Relaxed surfaces of Bi4Ti3O12 (Cc)

Miller indices refer to the conventional cell with roughly a = 33.1 Å, b = 5.4 Å, c = 5.4 Å, beta = 90.0°. A slab's termination, or an adsorbate's site, needn't be the most stable one. Unless it was free, the lattice is the bulk crystal's, which may come from another functional.

A (010) slab (24 Bi, 72 O and 18 Ti atoms), relaxed in r2SCAN with the first 52 atoms held:
114
Lattice="5.4563 0 0 -0.0408 33.1881 0 0 0 22.77" pbc="T T F"
O 0.596 26.041 9.815
O 3.469 5.607 9.856
O 0.982 10.011 9.874
O 1.005 13.327 9.877
O 1.251 1.314 10.018
O 1.205 17.911 10.024
O 3.934 17.911 10.048
O 3.706 22.53 9.957
O 3.979 1.314 10.054
O 0.978 22.53 10.115
O 0.741 5.607 10.216
O 3.71 10.011 10.198
O 3.733 13.327 10.195
O 3.324 26.041 10.257
O 3.309 30.369 10.305
O 2.115 7.774 11.039
O 4.799 28.229 10.989
O 2.269 15.64 11.108
O 5.04 20.211 11.201
Bi 0.035 16.6 11.337
Bi 2.783 0.006 11.434
Bi 0.011 2.556 11.381
Ti 2.364 5.35 11.392
Bi 5.362 7.412 11.356
Ti 2.371 9.689 11.402
Bi 5.323 11.836 11.385
Ti 2.335 13.886 11.396
Bi 2.718 19.15 11.389
Ti 5.071 21.944 11.378
Bi 2.613 24.006 11.414
Ti 5.079 26.283 11.368
Bi 2.574 28.43 11.385
Ti 5.043 30.48 11.374
O 2.332 3.617 11.569
O 4.823 24.368 11.731
O 4.977 32.234 11.662
O 2.091 11.635 11.781
O 0.616 9.447 12.513
O 0.601 13.775 12.465
O 3.449 22.201 12.554
O 0.961 26.605 12.572
O 0.984 29.921 12.575
O 1.226 1.317 12.722
O 3.954 1.317 12.746
O 3.726 5.936 12.655
O 1.231 17.909 12.716
O 0.998 5.936 12.813
O 3.959 17.909 12.752
O 0.721 22.201 12.914
O 3.69 26.605 12.896
O 3.713 29.921 12.893
O 3.344 9.447 12.955
O 1.378 26.04 7.283
O 4.954 1.092 7.398
O 4.814 17.93 7.414
O 1.174 5.913 7.619
O 3.319 9.579 7.627
O 3.186 13.61 7.606
O 1.809 23.316 7.708
O 4.087 26.575 7.711
O 3.883 30.088 7.676
O 5.239 11.649 8.134
Bi 0.043 24.714 8.085
Bi 3.42 2.21 8.158
Bi 3.351 16.778 8.285
O 4.815 3.794 8.362
O 2.167 32.27 8.423
Ti 4.694 9.727 8.649
Bi 1.915 11.759 8.596
Ti 4.587 13.653 8.612
O 2.152 20.278 8.6
Ti 2.531 26.578 8.582
Bi 5.111 28.563 8.598
Ti 5.262 5.499 8.662
Ti 2.484 30.531 8.719
Bi 2.463 7.341 8.781
O 4.891 7.74 8.87
O 4.889 15.449 8.854
Bi 0.027 19.321 8.867
Ti 2.248 22.052 8.886
O 2.236 28.365 8.895
Bi 0.092 32.997 8.943
O 0.607 30.315 9.734
O 3.356 13.721 13.036
Bi 2.841 16.403 13.827
Bi 2.775 2.727 13.903
Ti 4.997 5.458 13.884
O 4.984 11.771 13.875
O 2.143 24.334 13.9
O 2.141 32.043 13.916
Bi 5.171 23.935 13.989
Ti 5.233 13.937 14.051
Ti 2.514 22.093 14.108
Ti 1.946 26.321 14.121
O 4.901 3.684 14.17
Ti 5.28 9.984 14.188
Bi 2.403 11.969 14.172
Bi 4.622 28.353 14.174
Ti 1.838 30.247 14.158
O 4.916 15.676 14.347
O 2.067 20.388 14.408
Bi 0.644 0.184 14.485
Bi 0.672 18.804 14.612
O 2.491 28.243 14.636
Bi 2.792 8.12 14.685
O 4.557 6.722 15.062
O 1.379 9.981 15.059
O 1.176 13.494 15.094
O 0.571 26.173 15.143
O 3.882 22.507 15.151
O 0.438 30.204 15.164
O 2.106 1.336 15.356
O 2.205 17.686 15.372
O 4.127 9.446 15.487

A (010) slab (24 Bi, 72 O and 18 Ti atoms), relaxed in r2SCAN with the first 68 atoms held:
114
Lattice="5.4563 0 0 -0.0408 33.1881 0 0 0 22.77" pbc="T T F"
O 1.378 26.04 6.033
O 4.954 1.092 6.148
O 4.814 17.93 6.164
O 1.174 5.913 6.369
O 3.319 9.579 6.377
O 3.186 13.61 6.356
O 3.883 30.088 6.426
O 1.809 23.316 6.458
O 4.087 26.575 6.461
Bi 0.043 24.714 6.835
Bi 3.42 2.21 6.908
O 5.239 11.649 6.884
Bi 3.351 16.778 7.035
O 4.815 3.794 7.112
O 2.167 32.27 7.173
Bi 1.915 11.759 7.346
O 2.152 20.278 7.35
Ti 2.531 26.578 7.332
Bi 5.111 28.563 7.348
Ti 5.262 5.499 7.412
Ti 4.694 9.727 7.399
Ti 4.587 13.653 7.362
Bi 2.463 7.341 7.531
Ti 2.484 30.531 7.469
O 4.891 7.74 7.62
O 4.889 15.449 7.604
Bi 0.027 19.321 7.617
Ti 2.248 22.052 7.636
O 2.236 28.365 7.645
Bi 0.092 32.997 7.693
O 0.607 30.315 8.484
O 3.469 5.607 8.606
O 0.982 10.011 8.624
O 1.005 13.327 8.627
O 0.596 26.041 8.565
O 3.706 22.53 8.707
O 1.251 1.314 8.768
O 3.979 1.314 8.804
O 1.205 17.911 8.774
O 3.934 17.911 8.798
O 3.71 10.011 8.948
O 3.733 13.327 8.945
O 0.978 22.53 8.865
O 0.741 5.607 8.966
O 3.324 26.041 9.007
O 3.309 30.369 9.055
O 4.799 28.229 9.739
O 2.115 7.774 9.789
O 2.269 15.64 9.858
O 5.04 20.211 9.951
Bi 0.011 2.556 10.131
Ti 2.364 5.35 10.142
Bi 5.362 7.412 10.106
Bi 5.323 11.836 10.135
Ti 2.335 13.886 10.146
Bi 0.035 16.6 10.087
Bi 2.718 19.15 10.139
Ti 5.071 21.944 10.128
Ti 5.079 26.283 10.118
Bi 2.574 28.43 10.135
Ti 5.043 30.48 10.124
Bi 2.783 0.006 10.184
Ti 2.371 9.689 10.152
Bi 2.613 24.006 10.164
O 2.332 3.617 10.319
O 4.977 32.234 10.412
O 2.091 11.635 10.531
O 4.823 24.368 10.481
O 0.601 13.861 11.08
O 3.412 22.113 11.218
O 1.131 26.628 11.195
O 3.781 5.823 11.297
O 0.613 9.37 11.253
O 0.95 29.775 11.28
O 1.238 1.357 11.491
O 3.931 1.399 11.485
O 1.214 17.842 11.473
O 3.908 17.867 11.471
O 1.045 6.035 11.571
O 3.734 29.787 11.643
O 3.416 9.225 11.689
O 3.875 26.821 11.697
O 3.367 13.741 11.797
O 0.632 22.386 11.811
O 2.18 32.057 12.441
O 4.991 11.737 12.477
Bi 2.811 16.349 12.536
O 2.631 24.614 12.494
Ti 5.027 5.463 12.584
Bi 2.752 2.737 12.658
Ti 5.198 13.967 12.668
Ti 2.301 21.854 12.667
Ti 1.963 26.389 12.798
Ti 1.863 30.274 12.808
O 4.964 3.718 12.913
Ti 5.237 9.961 12.875
O 1.986 20.13 12.887
Bi 4.721 23.992 12.916
Bi 2.366 11.926 13.008
O 4.954 15.71 13.015
Bi 4.606 28.358 13.026
Bi 0.679 0.131 13.196
Bi 0.568 18.611 13.356
O 2.442 28.239 13.404
Bi 2.784 8.086 13.459
O 4.517 6.755 13.736
O 0.532 26.047 13.737
O 1.341 10.062 13.764
O 1.077 13.436 13.779
O 3.403 22.48 13.915
O 0.556 30.426 13.893
O 2.142 1.273 14.077
O 2.133 17.559 14.135
O 4.081 9.504 14.211

A (010) slab with H added as an adsorbate (24 Bi, 1 H, 72 O and 18 Ti atoms, net moment 1 μB), relaxed in r2SCAN with the first 68 atoms held:
115
Lattice="5.4563 0 0 -0.0408 33.1881 0 0 0 22.77" pbc="T T F"
O 1.378 26.04 6.033
O 4.954 1.092 6.148
O 4.814 17.93 6.164
O 1.174 5.913 6.369
O 3.319 9.579 6.377
O 3.186 13.61 6.356
O 3.883 30.088 6.426
O 1.809 23.316 6.458
O 4.087 26.575 6.461
Bi 0.043 24.714 6.835
Bi 3.42 2.21 6.908
O 5.239 11.649 6.884
Bi 3.351 16.778 7.035
O 4.815 3.794 7.112
O 2.167 32.27 7.173
Bi 1.915 11.759 7.346
O 2.152 20.278 7.35
Ti 2.531 26.578 7.332
Bi 5.111 28.563 7.348
Ti 5.262 5.499 7.412
Ti 4.694 9.727 7.399
Ti 4.587 13.653 7.362
Bi 2.463 7.341 7.531
Ti 2.484 30.531 7.469
O 4.891 7.74 7.62
O 4.889 15.449 7.604
Bi 0.027 19.321 7.617
Ti 2.248 22.052 7.636
O 2.236 28.365 7.645
Bi 0.092 32.997 7.693
O 0.607 30.315 8.484
O 3.469 5.607 8.606
O 0.982 10.011 8.624
O 1.005 13.327 8.627
O 0.596 26.041 8.565
O 3.706 22.53 8.707
O 1.251 1.314 8.768
O 3.979 1.314 8.804
O 1.205 17.911 8.774
O 3.934 17.911 8.798
O 3.71 10.011 8.948
O 3.733 13.327 8.945
O 0.978 22.53 8.865
O 0.741 5.607 8.966
O 3.324 26.041 9.007
O 3.309 30.369 9.055
O 4.799 28.229 9.739
O 2.115 7.774 9.789
O 2.269 15.64 9.858
O 5.04 20.211 9.951
Bi 0.011 2.556 10.131
Ti 2.364 5.35 10.142
Bi 5.362 7.412 10.106
Bi 5.323 11.836 10.135
Ti 2.335 13.886 10.146
Bi 0.035 16.6 10.087
Bi 2.718 19.15 10.139
Ti 5.071 21.944 10.128
Ti 5.079 26.283 10.118
Bi 2.574 28.43 10.135
Ti 5.043 30.48 10.124
Bi 2.783 0.006 10.184
Ti 2.371 9.689 10.152
Bi 2.613 24.006 10.164
O 2.332 3.617 10.319
O 4.977 32.234 10.412
O 2.091 11.635 10.531
O 4.823 24.368 10.481
O 0.605 13.839 11.083
O 3.329 22.076 11.163
O 3.785 5.767 11.314
O 0.62 9.334 11.251
O 1.032 26.727 11.323
O 0.934 29.926 11.367
O 1.235 1.396 11.497
O 3.92 1.418 11.497
O 1.212 17.817 11.486
O 3.908 17.857 11.479
O 1.054 6.021 11.569
O 3.647 29.905 11.649
O 3.423 9.216 11.687
O 3.664 26.821 11.657
O 3.37 13.699 11.816
O 0.557 22.266 11.777
O 5.053 11.704 12.492
Bi 2.814 2.884 12.619
Ti 5.051 5.455 12.595
Bi 2.773 16.402 12.571
O 2.291 24.293 12.576
Ti 2.181 30.45 12.578
Ti 5.194 13.977 12.676
Ti 2.349 21.904 12.701
O 2.04 32.227 12.686
O 1.967 20.16 12.804
Ti 2.017 26.045 12.838
O 4.983 3.671 12.937
Ti 5.248 9.929 12.88
Bi 2.337 11.959 12.988
O 4.961 15.693 13.011
Bi 0.605 0.462 13.287
Bi 0.548 18.712 13.325
Bi 4.715 27.715 13.295
Bi 5.152 23.524 13.357
Bi 2.758 8.116 13.459
O 4.562 6.725 13.727
O 1.362 9.97 13.765
O 1.086 13.451 13.795
O 0.416 26.036 13.79
O 3.599 22.173 13.952
O 2.124 1.523 14.123
O 2.1 17.634 14.132
O 1.961 29.523 14.127
O 4.096 9.477 14.221
O 2.952 26.993 14.163
H 2.227 28.599 14.355

A (010) slab (24 Bi, 72 O and 18 Ti atoms), relaxed in r2SCAN with the first 68 atoms held:
114
Lattice="5.4563 0 0 -0.0408 33.1881 0 0 0 22.77" pbc="T T F"
O 1.378 26.04 6.033
O 4.954 1.092 6.148
O 4.814 17.93 6.164
O 1.174 5.913 6.369
O 3.319 9.579 6.377
O 3.186 13.61 6.356
O 3.883 30.088 6.426
O 1.809 23.316 6.458
O 4.087 26.575 6.461
Bi 0.043 24.714 6.835
Bi 3.42 2.21 6.908
O 5.239 11.649 6.884
Bi 3.351 16.778 7.035
O 4.815 3.794 7.112
O 2.167 32.27 7.173
Bi 1.915 11.759 7.346
O 2.152 20.278 7.35
Ti 2.531 26.578 7.332
Bi 5.111 28.563 7.348
Ti 5.262 5.499 7.412
Ti 4.694 9.727 7.399
Ti 4.587 13.653 7.362
Bi 2.463 7.341 7.531
Ti 2.484 30.531 7.469
O 4.891 7.74 7.62
O 4.889 15.449 7.604
Bi 0.027 19.321 7.617
Ti 2.248 22.052 7.636
O 2.236 28.365 7.645
Bi 0.092 32.997 7.693
O 0.607 30.315 8.484
O 3.469 5.607 8.606
O 0.982 10.011 8.624
O 1.005 13.327 8.627
O 0.596 26.041 8.565
O 3.706 22.53 8.707
O 1.251 1.314 8.768
O 3.979 1.314 8.804
O 1.205 17.911 8.774
O 3.934 17.911 8.798
O 3.71 10.011 8.948
O 3.733 13.327 8.945
O 0.978 22.53 8.865
O 0.741 5.607 8.966
O 3.324 26.041 9.007
O 3.309 30.369 9.055
O 4.799 28.229 9.739
O 2.115 7.774 9.789
O 2.269 15.64 9.858
O 5.04 20.211 9.951
Bi 0.011 2.556 10.131
Ti 2.364 5.35 10.142
Bi 5.362 7.412 10.106
Bi 5.323 11.836 10.135
Ti 2.335 13.886 10.146
Bi 0.035 16.6 10.087
Bi 2.718 19.15 10.139
Ti 5.071 21.944 10.128
Ti 5.079 26.283 10.118
Bi 2.574 28.43 10.135
Ti 5.043 30.48 10.124
Bi 2.783 0.006 10.184
Ti 2.371 9.689 10.152
Bi 2.613 24.006 10.164
O 2.332 3.617 10.319
O 4.977 32.234 10.412
O 2.091 11.635 10.531
O 4.823 24.368 10.481
O 0.608 13.839 11.085
O 1.109 26.694 11.201
O 3.78 5.794 11.306
O 0.621 9.34 11.253
O 3.388 22.122 11.287
O 0.973 29.947 11.291
O 1.239 1.29 11.534
O 3.915 1.41 11.469
O 1.217 17.797 11.49
O 3.912 17.851 11.478
O 1.045 6.018 11.57
O 3.672 29.998 11.648
O 3.424 9.218 11.686
O 3.378 13.7 11.808
O 0.602 22.267 11.751
O 3.795 26.971 11.764
O 2.427 24.585 12.335
O 5.038 11.708 12.497
Bi 2.792 16.363 12.547
Bi 2.795 2.803 12.636
Ti 5.034 5.447 12.589
Ti 2.154 21.828 12.614
Ti 2.153 30.118 12.636
Ti 5.205 13.965 12.68
Ti 1.97 26.352 12.846
O 4.951 3.667 12.912
Ti 5.254 9.933 12.881
O 1.992 20.07 12.865
Bi 2.36 11.945 12.986
O 4.967 15.684 13.023
O 1.781 31.752 13.329
Bi 0.649 0.317 13.387
Bi 0.552 18.619 13.353
Bi 4.229 24.136 13.387
O 2.104 28.439 13.402
Bi 2.767 8.103 13.453
Bi 4.533 27.718 13.604
O 4.541 6.705 13.738
O 1.368 9.985 13.764
O 1.101 13.44 13.789
O 0.485 26.128 13.807
O 2.265 1.342 14.099
O 2.103 17.541 14.148
O 2.897 22.629 14.084
O 4.105 9.463 14.219
O 3.348 26.065 14.249

A (010) slab (24 Bi, 72 O and 18 Ti atoms), relaxed in HSE06+D4 with the first 68 atoms held:
114
Lattice="5.4563 0 0 -0.0408 33.1881 0 0 0 22.77" pbc="T T F"
O 1.378 26.04 6.033
O 4.954 1.092 6.148
O 4.814 17.93 6.164
O 1.174 5.913 6.369
O 3.319 9.579 6.377
O 3.186 13.61 6.356
O 3.883 30.088 6.426
O 1.809 23.316 6.458
O 4.087 26.575 6.461
Bi 0.043 24.714 6.835
Bi 3.42 2.21 6.908
O 5.239 11.649 6.884
Bi 3.351 16.778 7.035
O 4.815 3.794 7.112
O 2.167 32.27 7.173
Bi 1.915 11.759 7.346
O 2.152 20.278 7.35
Ti 2.531 26.578 7.332
Bi 5.111 28.563 7.348
Ti 5.262 5.499 7.412
Ti 4.694 9.727 7.399
Ti 4.587 13.653 7.362
Bi 2.463 7.341 7.531
Ti 2.484 30.531 7.469
O 4.891 7.74 7.62
O 4.889 15.449 7.604
Bi 0.027 19.321 7.617
Ti 2.248 22.052 7.636
O 2.236 28.365 7.645
Bi 0.092 32.997 7.693
O 0.607 30.315 8.484
O 3.469 5.607 8.606
O 0.982 10.011 8.624
O 1.005 13.327 8.627
O 0.596 26.041 8.565
O 3.706 22.53 8.707
O 1.251 1.314 8.768
O 3.979 1.314 8.804
O 1.205 17.911 8.774
O 3.934 17.911 8.798
O 3.71 10.011 8.948
O 3.733 13.327 8.945
O 0.978 22.53 8.865
O 0.741 5.607 8.966
O 3.324 26.041 9.007
O 3.309 30.369 9.055
O 4.799 28.229 9.739
O 2.115 7.774 9.789
O 2.269 15.64 9.858
O 5.04 20.211 9.951
Bi 0.011 2.556 10.131
Ti 2.364 5.35 10.142
Bi 5.362 7.412 10.106
Bi 5.323 11.836 10.135
Ti 2.335 13.886 10.146
Bi 0.035 16.6 10.087
Bi 2.718 19.15 10.139
Ti 5.071 21.944 10.128
Ti 5.079 26.283 10.118
Bi 2.574 28.43 10.135
Ti 5.043 30.48 10.124
Bi 2.783 0.006 10.184
Ti 2.371 9.689 10.152
Bi 2.613 24.006 10.164
O 2.332 3.617 10.319
O 4.977 32.234 10.412
O 2.091 11.635 10.531
O 4.823 24.368 10.481
O 0.616 13.826 11.069
O 0.631 9.336 11.242
O 1.094 26.694 11.192
O 3.772 5.799 11.285
O 3.403 22.138 11.282
O 0.979 29.958 11.27
O 1.231 1.287 11.51
O 3.903 1.41 11.452
O 1.216 17.799 11.47
O 3.903 17.851 11.459
O 1.031 6.009 11.551
O 3.672 29.998 11.628
O 3.429 9.231 11.654
O 0.622 22.261 11.727
O 3.792 26.958 11.728
O 3.38 13.697 11.786
O 2.425 24.606 12.307
O 5.041 11.701 12.46
Bi 2.797 16.371 12.505
Bi 2.786 2.789 12.603
Ti 5.02 5.445 12.558
Ti 5.202 13.962 12.644
Ti 2.162 21.823 12.584
Ti 2.159 30.119 12.601
O 2.003 20.075 12.828
Ti 1.972 26.363 12.818
O 4.931 3.681 12.87
Ti 5.274 9.942 12.85
Bi 2.352 11.961 12.953
O 4.968 15.667 12.965
Bi 0.649 0.292 13.334
Bi 0.575 18.63 13.315
Bi 4.22 24.139 13.323
O 2.111 28.439 13.341
O 1.795 31.747 13.279
Bi 2.785 8.114 13.404
Bi 4.547 27.705 13.544
O 4.521 6.693 13.697
O 1.377 10.002 13.718
O 1.079 13.428 13.751
O 0.501 26.14 13.774
O 2.894 22.643 14.029
O 2.232 1.333 14.054
O 2.108 17.544 14.097
O 4.128 9.45 14.165
O 3.362 26.077 14.19

A (010) slab with H added as an adsorbate (24 Bi, 1 H, 72 O and 18 Ti atoms, net moment 1 μB), relaxed in HSE06+D4 with the first 68 atoms held:
115
Lattice="5.4563 0 0 -0.0408 33.1881 0 0 0 22.77" pbc="T T F"
O 1.378 26.04 6.033
O 4.954 1.092 6.148
O 4.814 17.93 6.164
O 1.174 5.913 6.369
O 3.319 9.579 6.377
O 3.186 13.61 6.356
O 3.883 30.088 6.426
O 1.809 23.316 6.458
O 4.087 26.575 6.461
Bi 0.043 24.714 6.835
Bi 3.42 2.21 6.908
O 5.239 11.649 6.884
Bi 3.351 16.778 7.035
O 4.815 3.794 7.112
O 2.167 32.27 7.173
Bi 1.915 11.759 7.346
O 2.152 20.278 7.35
Ti 2.531 26.578 7.332
Bi 5.111 28.563 7.348
Ti 5.262 5.499 7.412
Ti 4.694 9.727 7.399
Ti 4.587 13.653 7.362
Bi 2.463 7.341 7.531
Ti 2.484 30.531 7.469
O 4.891 7.74 7.62
O 4.889 15.449 7.604
Bi 0.027 19.321 7.617
Ti 2.248 22.052 7.636
O 2.236 28.365 7.645
Bi 0.092 32.997 7.693
O 0.607 30.315 8.484
O 3.469 5.607 8.606
O 0.982 10.011 8.624
O 1.005 13.327 8.627
O 0.596 26.041 8.565
O 3.706 22.53 8.707
O 1.251 1.314 8.768
O 3.979 1.314 8.804
O 1.205 17.911 8.774
O 3.934 17.911 8.798
O 3.71 10.011 8.948
O 3.733 13.327 8.945
O 0.978 22.53 8.865
O 0.741 5.607 8.966
O 3.324 26.041 9.007
O 3.309 30.369 9.055
O 4.799 28.229 9.739
O 2.115 7.774 9.789
O 2.269 15.64 9.858
O 5.04 20.211 9.951
Bi 0.011 2.556 10.131
Ti 2.364 5.35 10.142
Bi 5.362 7.412 10.106
Bi 5.323 11.836 10.135
Ti 2.335 13.886 10.146
Bi 0.035 16.6 10.087
Bi 2.718 19.15 10.139
Ti 5.071 21.944 10.128
Ti 5.079 26.283 10.118
Bi 2.574 28.43 10.135
Ti 5.043 30.48 10.124
Bi 2.783 0.006 10.184
Ti 2.371 9.689 10.152
Bi 2.613 24.006 10.164
O 2.332 3.617 10.319
O 4.977 32.234 10.412
O 2.091 11.635 10.531
O 4.823 24.368 10.481
O 0.613 13.825 11.065
O 0.629 9.335 11.238
O 3.336 22.083 11.152
O 3.777 5.773 11.291
O 1.027 26.724 11.305
O 0.936 29.932 11.346
O 1.225 1.392 11.476
O 3.906 1.418 11.478
O 1.041 6.013 11.55
O 1.212 17.816 11.465
O 3.9 17.857 11.462
O 3.664 26.809 11.63
O 3.64 29.903 11.632
O 3.429 9.228 11.653
O 3.375 13.698 11.79
O 0.562 22.259 11.763
O 5.04 11.698 12.459
Bi 2.778 16.408 12.53
O 2.274 24.309 12.539
Ti 2.18 30.451 12.546
Bi 2.806 2.868 12.586
Ti 5.037 5.452 12.563
Ti 5.198 13.973 12.641
O 2.039 32.215 12.649
Ti 2.344 21.9 12.664
O 1.978 20.164 12.755
Ti 1.995 26.042 12.809
O 4.965 3.683 12.889
Ti 5.272 9.94 12.85
Bi 2.35 11.973 12.947
O 4.963 15.674 12.959
Bi 0.607 0.44 13.241
Bi 0.569 18.724 13.283
Bi 5.135 23.521 13.316
Bi 4.699 27.693 13.258
Bi 2.779 8.126 13.408
O 4.541 6.708 13.686
O 1.379 9.993 13.714
O 1.079 13.439 13.746
O 0.401 26.028 13.749
O 3.569 22.191 13.912
O 2.103 1.507 14.075
O 2.102 17.638 14.079
O 2.934 26.996 14.108
O 1.958 29.53 14.083
O 4.127 9.456 14.168
H 2.218 28.611 14.317
